Relaxed point defects in Na2NiZnO4 (P2/c)

Each is one defect in a periodic cell, named by the atoms that it adds and removes. Nearby atoms may have rearranged, and its site needn't be the most stable one. Unless it was free, the lattice is the bulk crystal's, which may come from another functional.

One O vacancy (Na24Ni12O47Zn12), relaxed in r2SCAN+U:
95
Lattice="7.1365 6.0094 -4.8078 7.1365 -6.0094 -4.8078 -23.7314 0 4.763" pbc="T T T"
Na 11.109 -0.743 -8.421
O 9.099 2.1 -7.39
O 8.986 -0.639 -7.249
O 6.87 0.668 -7.217
Na -0.738 0.729 -6.059
Zn 7.526 -3.705 -6.027
Na 4.78 -2.253 -6.016
Ni 2.003 -0.707 -6.02
Ni 7.532 -0.704 -6.028
Na 4.755 0.749 -6.018
Zn 7.537 2.307 -6.012
O -2.743 -2.089 -4.994
O -2.752 0.651 -4.969
O 2.798 -2.059 -4.949
O 2.855 3.777 -4.858
O 0.548 -0.668 -4.802
O 6.077 -0.652 -4.809
O -4.963 -0.645 -4.837
O 2.651 0.644 -4.832
O 6.085 5.353 -4.782
O 5.972 -3.929 -4.653
O 0.42 2.076 -4.66
O 5.965 2.082 -4.663
Na -7.108 -0.751 -3.662
Ni -4.273 0.728 -3.678
Na -7.165 2.409 -3.729
Ni 1.191 -5.291 -3.629
Na -1.558 -3.713 -3.615
Na 3.985 -3.74 -3.588
Zn -4.33 -2.273 -3.623
Zn 1.198 -2.287 -3.598
Na -1.578 -0.724 -3.63
Na 3.978 -0.725 -3.598
Ni -9.851 0.709 -3.64
Ni 1.194 0.707 -3.609
Na -1.593 2.25 -3.623
Na 3.978 2.249 -3.587
Zn -4.358 3.71 -3.645
Zn 1.226 3.69 -3.616
O -9.07 -3.923 -2.624
O -3.567 -3.913 -2.583
O -9.061 2.073 -2.59
O -3.643 2.083 -2.527
O 1.963 2.058 -2.538
O -5.783 -5.346 -2.399
O -9.192 -0.66 -2.449
O 1.855 -0.658 -2.418
O -3.718 -0.628 -2.432
O -11.309 0.655 -2.419
O -0.266 0.654 -2.388
O -3.681 5.357 -2.439
O -11.417 -2.087 -2.279
O -0.382 -2.078 -2.257
O -5.935 -2.046 -2.267
O -5.912 3.913 -2.271
O -0.371 3.922 -2.264
Na -13.423 -2.268 -1.277
Na -13.436 0.746 -1.25
Ni -10.631 5.298 -1.257
Zn -10.645 -3.731 -1.227
Zn -5.112 -3.685 -1.193
Na -7.903 -2.297 -1.206
Na -2.375 -2.268 -1.2
Ni -10.663 -0.717 -1.227
Ni 0.4 -0.711 -1.201
Na -2.375 0.725 -1.209
Zn -10.669 2.315 -1.229
Na -13.415 3.747 -1.243
Na -7.9 3.753 -1.231
Ni -5.11 -0.774 -1.138
Na -8.021 0.724 -1.126
Zn -5.069 2.38 -1.144
O -15.419 -2.066 -0.215
O -9.901 -2.092 -0.166
O -15.418 3.926 -0.202
O -15.536 0.664 -0.081
O -15.528 -5.353 -0.046
O -12.13 -0.651 -0.018
O -6.615 -0.653 0.013
O -10.019 0.661 -0.03
O -4.495 0.675 -0.048
O -12.286 -3.916 0.137
O -12.242 2.094 0.125
O -6.693 2.076 0.073
Ni -16.987 0.715 1.143
Zn -17.007 -2.3 1.152
Na -14.227 -0.708 1.16
Na -8.712 -0.746 1.205
Ni -11.473 0.722 1.18
Na -14.215 2.288 1.179
Zn -16.999 3.698 1.162
O -16.326 -0.672 2.314
O -18.437 0.656 2.37
O -18.569 -2.097 2.506
Na -20.551 0.729 3.561
